Relaxed structures from a DFT study of Ta(N(CH3)2)2 adsorbed on Al-terminated Al3Ta(110)

They can include metastable forms and reference structures, such as a clean host or a free molecule. Learned potentials proposed many of the starting structures, and made any amorphous part.

A slab (Al66C4H12N2Ta19), relaxed in rev-vdW-DF2 with the first 48 atoms held:
103
Lattice="10.8783 0 0 -2.7196 12.8247 0 0 0 25" pbc="T T F"
Al 1.36 2.138 6
Al 4.079 2.138 6
Al 6.799 2.138 6
Al 9.518 2.138 6
Al -1.36 6.412 6
Al 1.36 6.412 6
Al 4.079 6.412 6
Al 6.799 6.412 6
Al -1.36 10.687 6
Al 1.36 10.687 6
Al 4.079 10.687 6
Al 6.799 10.687 6
Al 0 0 7.36
Ta 2.72 0 7.36
Al 5.439 0 7.36
Ta 8.159 0 7.36
Ta 0 4.275 7.36
Al 2.72 4.275 7.36
Ta 5.439 4.275 7.36
Al 8.159 4.275 7.36
Al 0 8.55 7.36
Ta 2.72 8.55 7.36
Al 5.439 8.55 7.36
Ta 8.159 8.55 7.36
Al 1.36 2.138 8.72
Al 4.079 2.138 8.72
Al 6.799 2.138 8.72
Al 9.518 2.138 8.72
Al -1.36 6.412 8.72
Al 1.36 6.412 8.72
Al 4.079 6.412 8.72
Al 6.799 6.412 8.72
Al -1.36 10.687 8.72
Al 1.36 10.687 8.72
Al 4.079 10.687 8.72
Al 6.799 10.687 8.72
Ta 0 0 10.079
Al 2.72 0 10.079
Ta 5.439 0 10.079
Al 8.159 0 10.079
Al 0 4.275 10.079
Ta 2.72 4.275 10.079
Al 5.439 4.275 10.079
Ta 8.159 4.275 10.079
Ta 0 8.55 10.079
Al 2.72 8.55 10.079
Ta 5.439 8.55 10.079
Al 8.159 8.55 10.079
Al 1.359 2.13 11.384
Al 4.076 2.127 11.427
Al 6.799 2.143 11.444
Al 9.517 2.132 11.406
Al -1.359 6.42 11.383
Al 1.361 6.418 11.407
Al 4.079 6.407 11.443
Al 6.802 6.423 11.427
Al -1.36 10.687 11.415
Al 1.363 10.695 11.418
Al 4.079 10.687 11.422
Al 6.796 10.68 11.417
Ta 5.439 4.275 12.74
Ta 2.709 0.016 12.796
Ta 8.153 0.002 12.793
Ta 0 4.275 12.767
Ta 2.726 8.548 12.793
Ta 8.17 8.534 12.795
Al 5.433 0.03 13.041
Al 2.711 4.243 12.954
Al 8.168 4.307 12.956
Al 5.445 8.52 13.041
Al 0.016 8.574 12.993
Al 8.143 12.801 12.993
Al 1.294 2.113 13.991
Al 9.51 2.138 14.046
Al -1.294 6.437 13.99
Al 1.369 6.412 14.046
Al -1.36 10.687 14.054
Al 1.359 10.695 14.061
Al 4.079 10.687 14.061
Al 6.8 10.68 14.061
Al 4.003 2.099 14.191
Al 6.815 2.156 14.152
Al 4.064 6.392 14.151
Al 6.877 6.454 14.19
Ta 5.442 4.273 15.372
N 4.071 2.795 16.127
H 2.379 4.093 16.058
H 8.505 4.463 16.061
N 6.81 5.758 16.125
H 5.533 1.331 16.643
H 5.346 7.223 16.635
C 2.817 3.323 16.709
C 8.065 5.235 16.708
H 2.076 2.51 16.84
H 8.804 6.051 16.835
C 4.604 1.76 17.044
C 6.272 6.792 17.04
H 3.865 0.945 17.163
H 7.01 7.606 17.167
H 3.008 3.767 17.704
H 7.875 4.796 17.705
H 4.81 2.183 18.043
H 6.059 6.365 18.037

A slab (Al66C4H12N2Ta19), relaxed in rev-vdW-DF2 with the first 48 atoms held:
103
Lattice="10.8783 0 0 -2.7196 12.8247 0 0 0 25" pbc="T T F"
Al 1.36 2.138 6
Al 4.079 2.138 6
Al 6.799 2.138 6
Al 9.518 2.138 6
Al -1.36 6.412 6
Al 1.36 6.412 6
Al 4.079 6.412 6
Al 6.799 6.412 6
Al -1.36 10.687 6
Al 1.36 10.687 6
Al 4.079 10.687 6
Al 6.799 10.687 6
Al 0 0 7.36
Ta 2.72 0 7.36
Al 5.439 0 7.36
Ta 8.159 0 7.36
Ta 0 4.275 7.36
Al 2.72 4.275 7.36
Ta 5.439 4.275 7.36
Al 8.159 4.275 7.36
Al 0 8.55 7.36
Ta 2.72 8.55 7.36
Al 5.439 8.55 7.36
Ta 8.159 8.55 7.36
Al 1.36 2.138 8.72
Al 4.079 2.138 8.72
Al 6.799 2.138 8.72
Al 9.518 2.138 8.72
Al -1.36 6.412 8.72
Al 1.36 6.412 8.72
Al 4.079 6.412 8.72
Al 6.799 6.412 8.72
Al -1.36 10.687 8.72
Al 1.36 10.687 8.72
Al 4.079 10.687 8.72
Al 6.799 10.687 8.72
Ta 0 0 10.079
Al 2.72 0 10.079
Ta 5.439 0 10.079
Al 8.159 0 10.079
Al 0 4.275 10.079
Ta 2.72 4.275 10.079
Al 5.439 4.275 10.079
Ta 8.159 4.275 10.079
Ta 0 8.55 10.079
Al 2.72 8.55 10.079
Ta 5.439 8.55 10.079
Al 8.159 8.55 10.079
Al 4.078 2.145 11.42
Al 6.802 2.143 11.404
Al 9.522 2.14 11.411
Al -1.357 6.418 11.42
Al 1.358 6.41 11.418
Al 4.079 6.408 11.412
Al 6.799 6.413 11.414
Al -1.359 10.677 11.436
Al 1.36 10.69 11.428
Al 4.082 10.687 11.397
Al 6.801 10.684 11.388
Al 1.362 2.136 11.465
Ta 0.019 12.809 12.705
Ta 8.161 0.004 12.778
Ta 0.002 4.268 12.8
Ta 5.443 4.278 12.78
Ta 2.718 8.552 12.794
Ta 8.155 8.57 12.802
Al 5.447 0.018 12.982
Al 2.716 4.261 13.002
Al 8.162 4.285 13.002
Al 5.434 8.527 12.988
Al -0.009 8.575 13.032
Al -2.706 12.811 12.96
Al 6.815 2.15 14.049
Al 4.089 10.674 14.026
Al 6.75 10.673 13.995
Al 9.52 2.141 14.051
Al 4.098 2.2 14.097
Al -1.357 6.414 14.064
Al 1.359 6.414 14.059
Al 4.086 6.409 14.053
Al 6.805 6.421 14.054
Al 1.379 10.669 14.11
Al 1.37 2.105 14.226
Al -1.418 10.689 14.216
Ta 0.145 12.775 15.419
H 7.825 12.709 16.038
N -1.372 11.408 16.15
H 3.434 12.192 16.275
H 0.069 9.934 16.7
C 8.252 11.952 16.708
N 4.295 0.179 16.775
H 7.507 11.144 16.853
C 5.706 0.036 17.024
H 6.23 1.013 16.961
C -0.861 10.377 17.085
H -1.608 9.571 17.206
H 2.54 1.15 17.494
H -2.441 12.417 17.695
C 3.609 0.981 17.787
H 4.051 1.988 17.894
H 3.17 12.444 18.032
H -0.657 10.814 18.079
H 3.601 0.476 18.77

A slab (Al66C4H12N2Ta19), relaxed in rev-vdW-DF2 with the first 48 atoms held:
103
Lattice="10.8783 0 0 -2.7196 12.8247 0 0 0 25" pbc="T T F"
Al 1.36 2.138 6
Al 4.079 2.138 6
Al 6.799 2.138 6
Al 9.518 2.138 6
Al -1.36 6.412 6
Al 1.36 6.412 6
Al 4.079 6.412 6
Al 6.799 6.412 6
Al -1.36 10.687 6
Al 1.36 10.687 6
Al 4.079 10.687 6
Al 6.799 10.687 6
Al 0 0 7.36
Ta 2.72 0 7.36
Al 5.439 0 7.36
Ta 8.159 0 7.36
Ta 0 4.275 7.36
Al 2.72 4.275 7.36
Ta 5.439 4.275 7.36
Al 8.159 4.275 7.36
Al 0 8.55 7.36
Ta 2.72 8.55 7.36
Al 5.439 8.55 7.36
Ta 8.159 8.55 7.36
Al 1.36 2.138 8.72
Al 4.079 2.138 8.72
Al 6.799 2.138 8.72
Al 9.518 2.138 8.72
Al -1.36 6.412 8.72
Al 1.36 6.412 8.72
Al 4.079 6.412 8.72
Al 6.799 6.412 8.72
Al -1.36 10.687 8.72
Al 1.36 10.687 8.72
Al 4.079 10.687 8.72
Al 6.799 10.687 8.72
Ta 0 0 10.079
Al 2.72 0 10.079
Ta 5.439 0 10.079
Al 8.159 0 10.079
Al 0 4.275 10.079
Ta 2.72 4.275 10.079
Al 5.439 4.275 10.079
Ta 8.159 4.275 10.079
Ta 0 8.55 10.079
Al 2.72 8.55 10.079
Ta 5.439 8.55 10.079
Al 8.159 8.55 10.079
Al 1.363 2.144 11.39
Al 4.08 2.143 11.403
Al 6.797 2.132 11.44
Al 9.522 2.147 11.413
Al 1.36 6.414 11.414
Al 4.081 6.419 11.418
Al 6.798 6.411 11.422
Al 9.516 6.405 11.416
Al -1.36 10.679 11.406
Al 1.359 10.678 11.386
Al 4.076 10.677 11.43
Al 6.801 10.691 11.442
Ta 2.72 0.001 12.772
Ta 8.164 0.01 12.754
Ta 0.013 4.265 12.789
Ta 5.443 4.273 12.794
Ta 2.711 8.566 12.795
Ta 8.158 8.553 12.784
Al 2.707 12.797 12.945
Al 0.014 0.019 12.971
Al 8.159 4.242 13.044
Al 2.734 4.297 12.99
Al -0.011 8.527 12.995
Al 5.434 8.569 13.027
Al 4.086 2.139 14.041
Al 1.419 2.164 14
Al -1.357 10.678 14.045
Al 1.304 10.663 13.997
Al 6.767 2.095 14.137
Al 9.601 2.195 14.144
Al 1.361 6.413 14.051
Al 4.081 6.419 14.062
Al 6.805 6.414 14.062
Al 9.517 6.405 14.058
Al 6.819 10.649 14.153
Al 4.016 10.658 14.193
Ta 5.548 12.78 15.381
H 2.455 12.716 16.015
N 9.393 1.612 16.089
N 4.104 11.368 16.129
H 7.508 12.457 16.289
H 0.538 0.914 16.373
H 8.223 3.318 16.495
C 10.374 0.703 16.68
H 5.478 9.829 16.669
C 2.861 11.947 16.686
H 2.096 11.159 16.826
C 9.014 2.723 16.975
C 4.576 10.317 17.063
H 9.881 3.38 17.165
H 3.79 9.551 17.195
H 3.057 12.406 17.673
H 10.29 0.665 17.778
H 8.633 2.346 17.941
H 4.807 10.745 18.056

A slab (Al66C4H12N2Ta19, net moment 0.4 μB), relaxed in rev-vdW-DF2 with the first 48 atoms held:
103
Lattice="10.8783 0 0 -2.7196 12.8247 0 0 0 25" pbc="T T F"
Al 1.36 2.138 6
Al 4.079 2.138 6
Al 6.799 2.138 6
Al 9.518 2.138 6
Al -1.36 6.412 6
Al 1.36 6.412 6
Al 4.079 6.412 6
Al 6.799 6.412 6
Al -1.36 10.687 6
Al 1.36 10.687 6
Al 4.079 10.687 6
Al 6.799 10.687 6
Al 0 0 7.36
Ta 2.72 0 7.36
Al 5.439 0 7.36
Ta 8.159 0 7.36
Ta 0 4.275 7.36
Al 2.72 4.275 7.36
Ta 5.439 4.275 7.36
Al 8.159 4.275 7.36
Al 0 8.55 7.36
Ta 2.72 8.55 7.36
Al 5.439 8.55 7.36
Ta 8.159 8.55 7.36
Al 1.36 2.138 8.72
Al 4.079 2.138 8.72
Al 6.799 2.138 8.72
Al 9.518 2.138 8.72
Al -1.36 6.412 8.72
Al 1.36 6.412 8.72
Al 4.079 6.412 8.72
Al 6.799 6.412 8.72
Al -1.36 10.687 8.72
Al 1.36 10.687 8.72
Al 4.079 10.687 8.72
Al 6.799 10.687 8.72
Ta 0 0 10.079
Al 2.72 0 10.079
Ta 5.439 0 10.079
Al 8.159 0 10.079
Al 0 4.275 10.079
Ta 2.72 4.275 10.079
Al 5.439 4.275 10.079
Ta 8.159 4.275 10.079
Ta 0 8.55 10.079
Al 2.72 8.55 10.079
Ta 5.439 8.55 10.079
Al 8.159 8.55 10.079
Al 1.363 2.146 11.407
Al 4.081 2.138 11.396
Al 6.792 2.124 11.443
Al 9.524 2.125 11.432
Al -1.353 6.426 11.443
Al 1.358 6.412 11.396
Al 4.076 6.404 11.407
Al 6.793 6.424 11.432
Al -1.362 10.682 11.416
Al 1.36 10.687 11.413
Al 4.082 10.692 11.416
Al 6.799 10.687 11.419
Al 8.159 4.275 12.744
Ta 8.15 0.005 12.798
Ta 0.012 4.298 12.783
Ta 5.428 4.252 12.783
Ta 8.167 8.545 12.798
Ta 2.727 8.558 12.79
Ta -0.007 12.817 12.79
Al 5.437 0.004 13.021
Al 10.868 0.015 13.013
Al 2.72 4.275 13.008
Al 0.002 8.546 13.021
Al 5.449 8.535 13.013
Al 1.354 2.148 14.036
Al 4.034 2.133 14.008
Al 1.405 6.417 14.008
Al 4.085 6.402 14.036
Al 9.482 2.205 14.108
Al 6.835 6.345 14.108
Al -1.368 10.683 14.052
Al 1.36 10.687 14.052
Al 4.087 10.691 14.052
Al 6.799 10.687 14.058
Al 6.759 2.13 14.207
Al -1.32 6.419 14.207
Ta 8.158 4.274 15.333
N 6.909 2.78 16.219
H 5.186 4.029 16.227
H 0.251 4.519 16.228
N 9.407 5.768 16.219
H 8.394 1.304 16.606
H 7.922 7.244 16.607
C 5.664 3.266 16.855
C -0.227 5.282 16.855
H 4.95 2.431 16.998
H 0.488 6.116 17
C 7.51 1.744 17.087
C 8.806 6.803 17.088
H 6.781 0.934 17.273
H -1.343 7.614 17.274
H 5.878 3.697 17.85
H -0.441 4.85 17.851
H 7.806 2.164 18.066
H 8.51 6.383 18.067

A slab (Al66C4H12N2Ta19), relaxed in rev-vdW-DF2 with the first 48 atoms held:
103
Lattice="10.8783 0 0 -2.7196 12.8247 0 0 0 25" pbc="T T F"
Al 1.36 2.138 6
Al 4.079 2.138 6
Al 6.799 2.138 6
Al 9.518 2.138 6
Al -1.36 6.412 6
Al 1.36 6.412 6
Al 4.079 6.412 6
Al 6.799 6.412 6
Al -1.36 10.687 6
Al 1.36 10.687 6
Al 4.079 10.687 6
Al 6.799 10.687 6
Al 0 0 7.36
Ta 2.72 0 7.36
Al 5.439 0 7.36
Ta 8.159 0 7.36
Ta 0 4.275 7.36
Al 2.72 4.275 7.36
Ta 5.439 4.275 7.36
Al 8.159 4.275 7.36
Al 0 8.55 7.36
Ta 2.72 8.55 7.36
Al 5.439 8.55 7.36
Ta 8.159 8.55 7.36
Al 1.36 2.138 8.72
Al 4.079 2.138 8.72
Al 6.799 2.138 8.72
Al 9.518 2.138 8.72
Al -1.36 6.412 8.72
Al 1.36 6.412 8.72
Al 4.079 6.412 8.72
Al 6.799 6.412 8.72
Al -1.36 10.687 8.72
Al 1.36 10.687 8.72
Al 4.079 10.687 8.72
Al 6.799 10.687 8.72
Ta 0 0 10.079
Al 2.72 0 10.079
Ta 5.439 0 10.079
Al 8.159 0 10.079
Al 0 4.275 10.079
Ta 2.72 4.275 10.079
Al 5.439 4.275 10.079
Ta 8.159 4.275 10.079
Ta 0 8.55 10.079
Al 2.72 8.55 10.079
Ta 5.439 8.55 10.079
Al 8.159 8.55 10.079
Al 1.363 2.143 11.412
Al 4.078 2.139 11.41
Al 6.797 2.134 11.41
Al -1.36 6.411 11.416
Al 1.358 6.411 11.413
Al 4.083 6.413 11.411
Al 6.803 6.415 11.415
Al -1.354 10.673 11.43
Al 1.361 10.694 11.405
Al 4.079 10.691 11.392
Al 6.788 10.673 11.441
Al 9.512 2.143 11.462
Ta 2.718 0.013 12.786
Ta 0.007 4.282 12.785
Ta 5.445 4.283 12.795
Ta 2.72 8.544 12.788
Ta 8.154 8.55 12.793
Ta 5.414 12.812 12.777
Al 8.139 12.788 12.76
Al 5.425 0.009 13.016
Al 8.174 4.247 13.027
Al 2.722 4.285 12.993
Al -0.002 8.559 13.007
Al 5.443 8.558 13.021
Al 4.092 2.148 14.044
Al 6.795 2.126 14.042
Al 1.352 6.412 14.049
Al 6.807 6.415 14.05
Al 1.365 10.686 14.033
Al 4.04 10.696 13.996
Al 1.346 2.16 14.055
Al -1.361 6.418 14.057
Al 4.08 6.412 14.051
Al -1.37 10.713 14.109
Al 9.581 2.041 14.201
Al 6.786 10.688 14.225
Ta -2.563 12.76 15.424
N 6.882 11.31 16.183
H 5.187 12.593 16.178
H 0.614 12.49 16.494
H 8.333 9.806 16.604
C 5.657 11.836 16.817
N 1.408 0.375 16.881
H 4.93 11.017 16.99
C 7.472 10.292 17.082
C 2.801 0.261 17.247
H 3.277 1.261 17.301
H 6.721 9.515 17.314
H 10.439 1.253 17.456
C 0.609 1.155 17.825
H 5.888 12.288 17.801
H 0.993 2.186 17.936
H 7.806 10.746 18.033
H 0.19 12.605 18.237
H 0.568 0.671 18.817
